Relaxed point defects in Mg4Ta2O9 (P3c1)

Each is one defect in a periodic cell, named by the atoms that it adds and removes. Nearby atoms may have rearranged, and its site needn't be the most stable one. Unless it was free, the lattice is the bulk crystal's, which may come from another functional.

O in place of one Ta atom (Mg32O73Ta15, charge +2, atomic moments summing to 2.5 μB), loosely relaxed in r2SCAN:
120
Lattice="10.3386 0 0 5.1693 8.9535 0 0 0 13.9663" pbc="T T T"
Mg 5.169 0 0.005
O 9.62 1.851 0.747
O 11.676 2.928 0.746
O 9.715 4.174 0.746
O 4.39 1.645 0.92
O 6.66 3.011 0.892
O 4.32 4.305 0.921
O 7.036 6.068 0.921
O 12.198 6.155 0.895
O 9.302 7.456 0.919
O 14.486 7.536 0.919
O 6.984 8.741 0.893
O 12.151 8.807 0.921
O 10.338 2.983 1.361
Mg 5.168 5.971 1.649
Mg 2.551 1.469 1.659
Mg 7.75 1.534 1.659
Mg 10.373 5.95 1.658
Ta 5.126 3.006 2.139
Ta 7.757 7.415 2.14
Ta 12.959 7.489 2.141
O 3.252 0.08 3.23
O 8.453 0.117 3.205
O 1.164 1.292 3.167
O 6.197 1.623 3.231
O 3.423 2.788 3.202
O 8.287 2.822 3.167
O 5.839 4.561 3.226
O 11.22 4.841 3.167
O 8.796 6.049 3.203
O 3.612 6.092 3.226
O 6.051 7.256 3.225
O 11.226 7.26 3.232
Mg 5.168 0.001 4.08
Mg 2.646 4.469 4.082
Mg 7.727 4.534 4.083
Mg 15.469 8.904 4.083
Ta 2.609 1.468 4.704
Ta 7.72 1.484 4.705
Ta 5.168 5.969 4.663
Ta 10.346 6.004 4.703
O 9.471 1.385 5.406
O 1.819 3.034 5.407
O 9.387 4.535 5.405
O 1.614 0.104 5.549
O 6.751 0.062 5.491
O 4.325 1.341 5.49
O 4.178 4.576 5.499
O 6.87 5.809 5.498
O 12.025 5.824 5.549
O 4.456 7.523 5.499
O 9.599 7.553 5.491
O 7.036 3.028 5.551
Mg 10.338 2.985 6.338
Mg 5.164 2.994 6.353
Mg 7.748 7.453 6.352
Mg 12.931 7.461 6.353
Mg 5.168 0.001 7.008
Mg 7.738 4.469 7.004
Mg 12.923 4.493 7.003
Mg 5.182 8.944 7.004
O 5.898 1.642 7.903
O 11.073 1.646 7.882
O 3.628 3.008 7.883
O 8.812 3.017 7.881
O 5.949 4.298 7.902
O 11.128 4.291 7.881
O 8.505 6.115 7.883
O 13.669 6.127 7.903
O 6.225 7.482 7.903
O 11.396 7.502 7.902
O 8.551 8.764 7.902
O 13.711 8.785 7.881
Mg 2.576 1.485 8.611
Mg 7.751 1.503 8.611
Mg 5.169 5.969 8.626
Mg 10.349 5.967 8.611
Ta 5.164 2.99 9.124
Ta 10.338 2.985 9.124
Ta 7.751 7.455 9.124
Ta 12.93 7.462 9.124
O 1.9 0.08 10.182
O 7.062 0.092 10.21
O 4.143 1.592 10.209
O 9.323 1.599 10.203
O 1.707 2.797 10.203
O 6.873 2.791 10.182
O 4.457 4.566 10.197
O 9.648 4.556 10.204
O 6.741 6.053 10.196
O 11.904 6.081 10.182
O 4.31 7.288 10.197
O 9.472 7.268 10.21
Mg 0.013 0.003 10.997
Mg 5.169 0.001 11.031
Mg 7.75 4.464 10.996
Mg 12.914 4.486 10.996
Ta 2.615 1.473 11.611
Ta 7.72 1.475 11.611
Ta 5.169 5.969 11.616
Ta 10.34 6.006 11.612
O 0.893 1.288 12.417
O 8.422 3.06 12.417
O 11.362 4.606 12.417
O 3.576 0.084 12.47
O 8.757 0.154 12.525
O 6.038 1.338 12.47
O 3.242 3.031 12.525
O 6.12 4.558 12.463
O 8.678 5.77 12.526
O 3.472 5.851 12.462
O 5.915 7.499 12.462
O 11.062 7.532 12.471
Mg 10.337 2.985 12.918
Mg 5.133 2.967 13.304
Mg 7.787 7.439 13.305
Mg 12.927 7.502 13.307
Mg 7.652 4.427 13.868
Mg 12.93 4.589 13.868
Mg 5.262 8.891 13.868

O in place of one Ta atom (Mg32O73Ta15, charge -2, atomic moments summing to 0.9 μB), loosely relaxed in r2SCAN:
120
Lattice="10.3386 0 0 5.1693 8.9535 0 0 0 13.9663" pbc="T T T"
Mg 5.14 0.005 0.029
Mg 10.349 0.03 0.025
Mg 2.601 4.457 0.023
Mg 7.751 4.481 0.012
O 9.544 1.673 0.828
O 6.7 3.011 0.833
O 4.434 4.34 0.807
O 9.548 4.307 0.84
O 7.013 6.131 0.84
O 9.287 7.441 0.831
O 4.414 1.652 0.891
O 11.865 3.006 0.89
O 12.192 6.122 0.902
O 14.447 7.51 0.902
O 6.967 8.794 0.904
O 12.121 8.768 0.903
Mg 7.726 1.52 1.588
Mg 10.327 5.946 1.59
Mg 5.2 5.982 1.592
Mg 2.585 1.507 1.902
Ta 10.354 2.95 2.138
Ta 5.122 3.004 2.135
Ta 7.774 7.511 2.141
Ta 12.923 7.464 2.167
O 3.493 2.983 3.03
O 11.205 1.585 3.081
O 8.539 8.933 3.079
O 8.434 0.081 3.225
O 6.16 1.602 3.199
O 8.573 2.81 3.182
O 5.887 4.595 3.18
O 11.039 4.558 3.204
O 8.782 6.041 3.2
O 3.585 6.066 3.202
O 6.029 7.279 3.183
O 11.214 7.292 3.225
Mg 2.608 4.373 4.048
Mg 7.744 4.479 4.014
Mg 0.139 0.089 4.076
Mg 5.03 0.095 4.068
Ta 7.736 1.501 4.597
Ta 5.173 5.998 4.6
Ta 10.34 5.966 4.599
O 2.69 1.669 5.218
O 6.676 0.159 5.485
O 9.415 1.359 5.483
O 7.027 3.052 5.47
O 4.21 4.618 5.484
O 9.384 4.558 5.473
O 12.031 5.75 5.483
O 6.868 5.809 5.475
O 4.399 7.504 5.474
O 9.642 7.523 5.483
O 4.116 1.528 5.558
O 2.063 2.959 5.574
O 6.596 8.813 5.574
Mg 10.387 2.928 6.295
Mg 5.176 3.077 6.329
Mg 7.786 7.46 6.295
Mg 12.875 7.472 6.29
Mg 7.771 4.475 6.932
Mg 2.626 4.499 6.981
Mg 5.157 8.925 6.977
Mg 10.323 8.94 6.994
O 5.892 1.643 7.875
O 11.07 1.628 7.882
O 8.81 3.019 7.878
O 3.638 3.056 7.935
O 5.978 4.29 7.886
O 11.146 4.277 7.859
O 8.493 6.116 7.877
O 13.674 6.124 7.89
O 6.196 7.475 7.95
O 11.394 7.479 7.866
O 8.543 8.767 7.89
O 13.691 8.776 7.87
Mg 2.583 1.496 8.585
Mg 7.748 1.5 8.594
Mg 5.169 5.943 8.634
Mg 10.344 5.956 8.596
Ta 5.168 2.974 9.131
Ta 10.34 2.977 9.107
Ta 7.744 7.455 9.115
Ta 12.932 7.461 9.116
O 1.89 0.088 10.184
O 7.047 0.084 10.169
O 4.164 1.58 10.183
O 9.327 1.573 10.165
O 1.719 2.797 10.175
O 6.898 2.797 10.17
O 4.475 4.57 10.182
O 9.648 4.561 10.16
O 6.745 6.056 10.194
O 11.916 6.058 10.165
O 4.298 7.283 10.183
O 9.487 7.274 10.173
Mg 2.589 4.474 11.038
Mg 7.762 4.473 11.027
Mg 10.338 8.946 11.043
Mg 5.174 8.953 11.039
Ta 2.582 1.49 11.629
Ta 7.755 1.488 11.615
Ta 5.176 5.969 11.632
Ta 10.343 5.972 11.611
O 3.562 0.085 12.443
O 8.73 0.088 12.443
O 0.878 1.35 12.444
O 6.055 1.336 12.439
O 3.315 3.041 12.433
O 8.48 3.041 12.408
O 6.159 4.566 12.42
O 11.329 4.572 12.435
O 3.47 5.827 12.447
O 8.642 5.813 12.415
O 5.889 7.525 12.449
O 11.068 7.513 12.444
Mg 5.188 2.991 13.334
Mg 10.322 3.005 13.333
Mg 7.757 7.438 13.337
Mg 12.923 7.462 13.34

O in place of one Ta atom (Mg32O73Ta15, charge -4, atomic moments summing to 0.9 μB), loosely relaxed in r2SCAN:
120
Lattice="10.3386 0 0 5.1693 8.9535 0 0 0 13.9663" pbc="T T T"
Mg 5.131 -0.001 0.022
Mg 10.347 0.04 0.031
Mg 2.608 4.454 0.021
O 9.531 1.688 0.812
O 6.699 3.013 0.844
O 4.439 4.341 0.818
O 9.539 4.309 0.826
O 9.287 7.438 0.841
O 4.423 1.646 0.91
O 11.864 3.016 0.89
O 7.005 6.13 0.852
O 12.199 6.128 0.887
O 14.444 7.517 0.894
O 6.965 8.784 0.901
O 12.115 8.777 0.882
Mg 7.728 1.52 1.593
Mg 10.337 5.941 1.58
Mg 5.187 5.993 1.593
Mg 2.575 1.514 1.883
Ta 10.336 2.959 2.134
Ta 5.133 3.002 2.152
Ta 7.782 7.504 2.153
Ta 12.905 7.493 2.157
O 11.187 1.567 3.028
O 3.486 3 3.02
O 3.333 0.002 3.084
O 11.021 4.603 3.143
O 8.405 0.107 3.171
O 6.155 1.617 3.23
O 8.588 2.825 3.178
O 5.891 4.594 3.189
O 8.756 6.049 3.197
O 3.595 6.086 3.184
O 6.051 7.291 3.225
O 11.204 7.292 3.184
Mg 2.586 4.433 3.977
Mg 7.749 4.47 4.052
Mg 0.429 0.126 4.243
Mg 4.901 0.23 4.208
Ta 7.779 1.442 4.599
Ta 5.153 6.002 4.611
Ta 10.354 6.008 4.587
O 2.236 2.145 5.227
O 4.163 4.59 5.447
O 6.835 0.082 5.505
O 9.478 1.346 5.459
O 7.091 3.012 5.479
O 11.98 3.417 5.46
O 9.348 4.628 5.469
O 6.826 5.757 5.498
O 12.035 5.888 5.467
O 4.422 7.493 5.5
O 9.634 7.504 5.486
O 4.417 1.308 5.754
O 6.756 8.859 5.781
Mg 5.189 3.006 6.236
Mg 10.205 3.013 6.333
Mg 7.798 7.341 6.317
Mg 12.938 7.465 6.342
Mg 2.681 1.269 6.907
Mg 7.725 4.445 7.003
Mg 12.92 4.541 6.969
Mg 5.181 8.894 6.994
Mg 10.42 8.934 6.983
O 11.147 1.668 7.806
O 3.581 2.965 7.823
O 8.85 3.023 7.89
O 5.924 4.219 7.869
O 11.158 4.328 7.933
O 8.439 6.096 7.904
O 13.698 6.119 7.898
O 11.408 7.448 7.898
O 8.613 8.713 7.928
O 13.717 8.777 7.907
O 5.938 1.569 8.005
O 6.17 7.475 8.028
Mg 10.28 5.957 8.632
Mg 7.797 1.533 8.65
Mg 5.196 5.883 8.656
Ta 5.031 2.865 9.081
Ta 10.495 2.92 9.11
Ta 12.935 7.449 9.148
Ta 7.723 7.553 9.148
O 7.066 0.053 10.208
O 9.365 1.573 10.16
O 6.896 2.773 10.189
O 4.456 4.527 10.175
O 9.668 4.554 10.185
O 6.733 6.022 10.208
O 11.934 6.062 10.204
O 4.293 7.261 10.212
O 9.48 7.265 10.193
O 1.85 0.004 10.32
O 4.217 1.567 10.305
O 1.694 2.855 10.3
Mg 7.766 4.449 10.975
Mg 2.603 4.483 11.088
Mg 10.35 8.918 11.079
Mg 15.487 8.941 11.092
Ta 2.592 1.479 11.598
Ta 7.737 1.516 11.606
Ta 5.202 5.939 11.62
Ta 10.322 5.938 11.614
O 8.727 0.098 12.44
O 8.492 3.048 12.411
O 6.164 4.535 12.435
O 8.623 5.812 12.432
O 3.57 0.086 12.483
O 0.89 1.332 12.473
O 6.072 1.324 12.483
O 3.306 3.024 12.477
O 11.329 4.582 12.477
O 3.483 5.808 12.452
O 5.87 7.488 12.483
O 11.06 7.494 12.451
Mg 5.174 2.979 13.342
Mg 10.336 2.99 13.325
Mg 7.745 7.45 13.342
Mg 12.93 7.457 13.316
Mg 7.743 4.482 13.959

O in place of one Ta atom (Mg32O73Ta15, charge -6, atomic moments summing to 0.9 μB), loosely relaxed in r2SCAN:
120
Lattice="10.3386 0 0 5.1693 8.9535 0 0 0 13.9663" pbc="T T T"
O 4.646 1.662 0.865
O 4.437 4.284 0.899
O 6.993 6.179 0.898
O 14.412 7.441 0.898
O 9.161 7.663 0.864
O 12.04 8.578 0.866
O 6.842 3.184 0.969
O 12.249 5.912 0.97
O 6.741 8.821 0.973
O 10.327 3.064 1.385
Mg 1.64 1.808 1.576
Mg 8.473 2.17 1.578
Mg 10.531 5.071 1.608
Mg 5.167 5.969 1.675
Ta 5.184 2.897 2.155
Ta 7.815 7.525 2.155
Ta 12.838 7.492 2.156
O 8.488 0.104 3.177
O 3.411 2.825 3.17
O 8.774 6.025 3.167
O 6.061 1.597 3.334
O 5.859 4.571 3.265
O 3.616 6.072 3.265
O 6.034 7.267 3.263
O 11.27 7.383 3.334
O 8.506 8.933 3.334
O 1.069 1.4 3.364
O 8.416 2.845 3.373
O 11.184 4.728 3.383
Mg 2.628 4.466 4.106
Mg 7.746 4.52 4.102
Mg 15.474 8.926 4.103
Mg 5.167 0.002 4.186
Ta 2.52 1.465 4.624
Ta 7.756 1.56 4.631
Ta 10.398 5.934 4.639
Ta 5.169 5.968 4.635
O 6.777 0.099 5.523
O 4.271 1.346 5.52
O 9.442 1.332 5.548
O 1.876 3.036 5.546
O 4.191 4.572 5.525
O 9.354 4.586 5.548
O 6.869 5.821 5.523
O 4.45 7.514 5.527
O 9.618 7.514 5.523
O 1.617 0.089 5.601
O 7.018 3.03 5.606
O 12.038 5.838 5.614
Mg 10.337 2.984 6.335
Mg 5.141 2.962 6.386
Mg 7.785 7.451 6.382
Mg 12.918 7.496 6.388
Mg 5.169 0 6.96
Mg 7.747 4.471 7.001
Mg 12.922 4.481 7.003
Mg 5.174 8.949 7
O 5.895 1.62 7.937
O 3.605 3.004 7.941
O 5.953 4.27 7.894
O 8.518 6.095 7.939
O 13.642 6.135 7.9
O 6.248 7.495 7.897
O 11.38 7.513 7.94
O 8.572 8.769 7.938
O 13.723 8.803 7.945
O 11.078 1.628 7.981
O 8.801 3.018 7.979
O 11.138 4.292 7.978
Mg 5.168 5.965 8.566
Mg 2.604 1.469 8.768
Mg 7.725 1.487 8.769
Mg 10.348 5.989 8.754
Ta 5.168 2.938 9.195
Ta 10.339 2.975 9.187
Ta 7.791 7.479 9.192
Ta 12.886 7.485 9.196
O 4.463 4.616 10.108
O 6.708 6.029 10.12
O 4.354 7.255 10.108
O 1.912 0.041 10.213
O 7.042 0.078 10.225
O 4.161 1.578 10.222
O 6.839 2.796 10.214
O 11.92 6.102 10.223
O 9.476 7.274 10.234
O 9.286 1.602 10.27
O 1.718 2.762 10.272
O 9.668 4.585 10.262
Mg 2.608 4.517 10.924
Mg 7.705 4.461 10.923
Mg 5.201 8.907 10.92
Mg 5.17 0.004 11.075
Ta 5.166 5.966 11.564
Ta 10.211 5.819 11.921
Ta 7.97 1.438 11.972
Ta 2.526 1.699 11.967
O 3.667 3.214 12.217
O 8.332 6.043 12.249
O 13.876 8.643 12.221
O 11.027 1.223 12.302
O 8.483 3.267 12.307
O 11.507 4.46 12.315
O 6.129 4.583 12.423
O 3.49 5.83 12.424
O 5.897 7.483 12.423
O 3.553 0.202 12.517
O 6.16 1.299 12.519
O 10.977 7.444 12.513
Mg 5.312 2.987 13.341
Mg 10.34 2.959 13.283
Mg 12.858 7.329 13.347
Mg 7.675 7.593 13.35
O 8.901 1.438 13.821
O 2.059 2.508 13.81
Mg 2.772 4.408 13.781
Mg 7.691 4.662 13.78
O 9.702 5.014 13.817
Mg 15.354 8.816 13.772
Mg 5.17 -0.001 13.954

Mg in place of one O atom (Mg33O71Ta16, charge +2), loosely relaxed in r2SCAN:
120
Lattice="10.3386 0 0 5.1693 8.9535 0 0 0 13.9663" pbc="T T T"
O 4.446 1.635 0.895
O 6.684 3.043 0.894
O 11.809 2.95 0.888
O 9.519 4.225 0.894
O 4.341 4.277 0.897
O 7.001 6.125 0.922
O 12.213 6.125 0.905
O 9.254 7.524 0.903
O 14.509 7.603 0.919
O 6.832 8.775 0.916
O 12.147 8.791 0.923
Mg 2.613 1.468 1.579
Mg 7.801 1.559 1.568
Mg 5.124 5.946 1.585
Mg 10.326 5.963 1.589
Mg 10.313 0.03 2.024
Ta 5.167 2.98 2.122
Ta 10.354 3.029 2.167
Ta 7.781 7.412 2.161
Ta 12.838 7.46 2.165
O 3.259 0.09 3.182
O 8.595 0.062 3.194
O 0.9 1.479 3.176
O 6.203 1.592 3.194
O 3.404 2.79 3.17
O 8.633 2.818 3.221
O 5.85 4.6 3.181
O 11.03 4.62 3.199
O 3.592 6.089 3.188
O 8.753 6.062 3.195
O 11.186 7.306 3.192
O 5.969 7.441 3.183
Mg 5.161 0.018 4.05
Mg 12.918 4.484 4.047
Mg 7.73 4.483 4.057
Mg 10.33 0.001 4.45
Ta 2.604 1.495 4.629
Ta 7.74 1.526 4.632
Ta 5.142 5.959 4.629
Ta 10.331 5.974 4.676
O 6.778 0.1 5.439
O 1.837 3.039 5.423
O 6.858 5.845 5.429
O 1.632 0.135 5.547
O 4.282 1.359 5.46
O 7.021 3.054 5.471
O 4.174 4.573 5.46
O 9.344 4.583 5.477
O 12.03 5.826 5.478
O 9.611 7.539 5.459
O 9.404 1.354 5.556
O 4.452 7.477 5.556
Mg 5.163 2.995 6.333
Mg 10.33 2.991 6.35
Mg 7.752 7.466 6.346
Mg 12.911 7.472 6.35
Mg 7.749 4.482 6.987
Mg 12.914 4.48 6.984
Mg 10.337 8.952 6.979
Mg 10.331 0.005 7.137
O 5.904 1.647 7.872
O 11.081 1.658 7.904
O 3.636 3.014 7.869
O 8.809 3.038 7.888
O 5.949 4.296 7.869
O 11.122 4.302 7.872
O 8.498 6.123 7.872
O 13.639 6.117 7.888
O 6.228 7.485 7.901
O 11.385 7.49 7.876
O 8.556 8.759 7.884
O 13.695 8.773 7.905
Mg 2.59 1.485 8.591
Mg 7.753 1.507 8.59
Mg 5.155 5.968 8.586
Mg 10.336 5.97 8.606
Ta 5.165 2.982 9.106
Ta 10.338 3.009 9.129
Ta 7.768 7.448 9.127
Ta 12.899 7.452 9.13
O 1.898 0.096 10.155
O 7.031 0.083 10.184
O 4.147 1.593 10.186
O 9.302 1.597 10.153
O 1.718 2.821 10.182
O 6.879 2.799 10.183
O 4.465 4.56 10.182
O 9.644 4.57 10.206
O 6.75 6.042 10.168
O 11.896 6.068 10.204
O 4.301 7.261 10.154
O 9.469 7.274 10.207
Mg 10.337 0.001 10.846
Mg 5.162 0.002 11.025
Mg 7.759 4.472 11.019
Mg 12.919 4.481 11.02
Ta 2.59 1.501 11.588
Ta 7.737 1.492 11.585
Ta 5.17 5.942 11.578
Ta 10.339 5.979 11.627
O 8.732 0.068 12.388
O 0.856 1.358 12.386
O 5.943 7.501 12.366
O 3.547 0.11 12.469
O 6.056 1.335 12.461
O 3.285 3.041 12.463
O 8.471 3.013 12.47
O 6.152 4.569 12.455
O 11.334 4.597 12.484
O 3.494 5.831 12.471
O 8.649 5.799 12.492
O 11.044 7.521 12.493
Mg 5.159 2.982 13.282
Mg 10.351 3.01 13.254
Mg 7.764 7.452 13.284
Mg 12.927 7.47 13.293
Mg 5.201 8.891 13.541
Mg 5.182 0.016 13.925
Mg 2.58 4.464 13.915
Mg 7.729 4.474 13.914

Mg in place of one O atom (Mg33O71Ta16, charge +4), loosely relaxed in r2SCAN:
120
Lattice="10.3386 0 0 5.1693 8.9535 0 0 0 13.9663" pbc="T T T"
Mg 12.903 4.473 0.092
O 6.965 6.049 0.831
O 9.261 7.438 0.827
O 14.449 7.505 0.85
O 4.466 1.605 0.888
O 9.619 1.605 0.902
O 6.699 3.002 0.876
O 11.836 3.01 0.887
O 4.339 4.247 0.93
O 9.515 4.269 0.9
O 12.195 6.117 0.902
O 6.961 8.732 0.886
O 12.127 8.78 0.86
Mg 2.591 1.496 1.372
Mg 7.761 1.482 1.602
Mg 5.106 5.946 1.56
Mg 10.355 5.953 1.575
Ta 7.716 7.317 2.02
Ta 5.215 2.953 2.118
Ta 10.293 2.974 2.116
Ta 12.933 7.506 2.087
O 3.675 6.123 3.115
O 8.594 8.916 3.149
O 8.442 0.092 3.201
O 6.185 1.568 3.209
O 3.401 2.757 3.196
O 8.606 2.784 3.199
O 5.876 4.541 3.169
O 11.053 4.519 3.177
O 8.779 6.022 3.159
O 11.232 7.227 3.167
O 6.073 7.28 3.196
O 1.032 1.633 3.304
Mg 2.651 4.565 3.657
Mg 7.74 4.456 4.029
Mg 10.488 8.868 4.019
Mg 15.482 8.951 4.043
Ta 2.729 1.187 4.329
Ta 7.749 1.499 4.627
Ta 10.32 5.936 4.573
Ta 5.184 5.969 4.576
O 4.137 4.507 5.313
O 1.618 0.11 5.436
O 12.064 5.744 5.357
O 9.646 7.493 5.436
O 6.766 0.098 5.482
O 9.443 1.33 5.49
O 4.227 1.365 5.459
O 7.039 3.032 5.493
O 9.36 4.552 5.458
O 6.857 5.795 5.453
O 4.447 7.478 5.466
Mg 5.141 2.984 6.273
Mg 7.758 7.44 6.294
Mg 12.907 7.462 6.284
Mg 10.108 2.977 6.421
Mg 2.68 4.616 6.628
Mg 7.68 4.503 6.945
Mg 5.185 8.945 6.923
Mg 10.324 8.926 6.927
O 11.054 1.683 7.828
O 3.531 3.12 7.832
O 11.244 4.273 7.811
O 8.46 6.104 7.849
O 6.226 7.51 7.85
O 8.554 8.742 7.842
O 5.84 1.644 7.852
O 8.775 3.065 7.914
O 5.898 4.298 7.864
O 13.616 6.026 7.897
O 11.4 7.468 7.865
O 13.722 8.735 7.864
Mg 2.592 1.461 8.494
Mg 7.72 1.483 8.538
Mg 10.302 5.938 8.511
Mg 5.17 6.015 8.563
Mg 12.894 4.462 8.993
Ta 5.218 2.966 9.113
Ta 7.75 7.455 9.081
Ta 12.896 7.527 9.123
Ta 10.278 2.917 9.165
O 1.87 0.116 10.124
O 7.028 0.094 10.145
O 4.123 1.602 10.123
O 9.323 1.557 10.15
O 6.873 2.799 10.143
O 1.743 2.95 10.138
O 4.288 4.517 10.144
O 9.653 4.543 10.125
O 11.991 5.928 10.135
O 6.694 6.042 10.133
O 9.486 7.25 10.137
O 4.272 7.256 10.154
Mg 7.745 4.48 10.982
Mg 5.17 8.921 11.005
Mg 10.314 8.944 10.987
Mg 2.579 4.466 11.409
Ta 2.586 1.462 11.565
Ta 7.733 1.477 11.632
Ta 5.169 5.966 11.587
Ta 10.319 5.962 11.578
O 3.561 0.09 12.412
O 8.726 0.086 12.419
O 0.883 1.335 12.398
O 6.037 1.329 12.426
O 8.472 3.024 12.425
O 6.126 4.537 12.388
O 8.628 5.793 12.402
O 5.887 7.5 12.418
O 11.066 7.502 12.387
O 3.267 2.973 12.518
O 11.277 4.597 12.51
O 3.511 5.805 12.52
Mg 7.762 7.449 13.214
Mg 5.149 2.965 13.292
Mg 10.341 2.965 13.29
Mg 12.924 7.448 13.279
Mg 7.755 4.431 13.886
Mg 5.167 8.934 13.917
Mg 10.34 8.922 13.919

Mg in place of one O atom (Mg33O71Ta16, charge -2), loosely relaxed in r2SCAN:
120
Lattice="10.3386 0 0 5.1693 8.9535 0 0 0 13.9663" pbc="T T T"
Mg 0.026 0.006 0.093
O 4.476 1.62 0.915
O 9.6 1.631 0.932
O 6.744 3.008 0.921
O 11.871 3.022 0.909
O 4.388 4.297 0.897
O 9.552 4.294 0.902
O 7.055 6.074 0.925
O 12.214 6.08 0.913
O 9.322 7.463 0.916
O 14.458 7.5 0.936
O 6.985 8.749 0.923
O 12.115 8.742 0.915
Mg 2.607 1.492 1.566
Mg 7.755 1.459 1.621
Mg 10.367 5.943 1.633
Mg 5.188 5.975 1.604
Ta 5.195 2.997 2.079
Ta 10.343 3.001 2.118
Ta 7.794 7.429 2.109
Ta 12.913 7.432 2.14
O 3.313 0.078 3.188
O 8.45 0.085 3.175
O 1.041 1.584 3.167
O 6.205 1.576 3.201
O 3.465 2.801 3.186
O 8.625 2.817 3.2
O 5.887 4.568 3.21
O 11.048 4.563 3.216
O 3.601 6.048 3.194
O 8.793 6.055 3.227
O 6.037 7.264 3.165
O 11.207 7.274 3.217
Mg 0.009 0 3.899
Mg 2.595 4.471 4.043
Mg 5.174 0.001 4.05
Mg 7.77 4.483 4.071
Ta 2.609 1.49 4.598
Ta 7.736 1.507 4.604
Ta 5.199 5.966 4.611
Ta 10.341 5.985 4.663
O 1.634 0.073 5.414
O 9.477 1.352 5.382
O 4.431 7.532 5.397
O 6.799 0.105 5.483
O 4.301 1.362 5.452
O 1.868 3.022 5.469
O 7.048 3.048 5.454
O 4.194 4.589 5.457
O 9.364 4.583 5.484
O 12.054 5.826 5.49
O 6.864 5.854 5.486
O 9.643 7.529 5.493
Mg 5.195 3.021 6.342
Mg 10.312 2.977 6.311
Mg 12.95 7.48 6.354
Mg 0.011 0.004 6.617
Mg 7.77 7.478 6.559
Mg 5.164 0.031 6.976
Mg 2.613 4.522 6.957
Mg 7.769 4.556 7.037
O 10.986 1.607 7.828
O 5.926 1.675 7.839
O 3.652 3.068 7.849
O 8.808 3.033 7.854
O 5.969 4.331 7.851
O 11.13 4.346 7.867
O 8.422 6.171 7.919
O 13.711 6.159 7.889
O 11.431 7.524 7.874
O 6.12 7.715 7.948
O 8.587 8.838 7.878
O 13.822 8.803 7.901
Mg 2.576 1.552 8.455
Mg 7.741 1.513 8.562
Mg 5.296 6.016 8.601
Mg 10.206 6.077 8.581
Mg 10.33 0.095 9.035
Ta 5.173 2.99 9.13
Ta 10.341 3.11 9.117
Ta 12.882 7.387 9.176
Ta 7.736 7.831 9.439
O 9.35 1.515 10.122
O 1.67 2.749 10.076
O 6.939 2.819 10.15
O 4.454 4.613 10.145
O 7.055 0.076 10.161
O 4.258 1.698 10.21
O 9.611 4.567 10.19
O 11.942 6.011 10.178
O 9.584 7.276 10.24
O 4.284 7.412 10.203
O 6.667 6.133 10.271
Mg 7.747 4.52 10.988
Mg 5.166 0.019 11.068
Mg 2.59 4.296 11.091
Ta 2.5 1.114 11.293
Mg 5.178 8.789 11.459
Ta 7.789 1.496 11.588
Ta 5.173 5.852 11.635
Ta 10.333 6.009 11.632
O 6.121 1.337 12.447
O 3.253 3.016 12.435
O 8.531 3.025 12.428
O 11.288 4.562 12.442
O 3.435 5.803 12.432
O 3.69 0.095 12.519
O 8.681 0.094 12.522
O 0.869 1.216 12.513
O 6.154 4.474 12.461
O 8.632 5.814 12.463
O 11.128 7.492 12.5
O 5.783 7.339 12.668
Mg 5.023 2.868 13.182
Mg 10.452 2.903 13.234
Mg 7.754 7.516 13.206
Mg 12.951 7.419 13.322
Mg 2.6 4.401 13.852
Mg 7.774 4.446 13.912
Mg 10.343 8.926 13.92
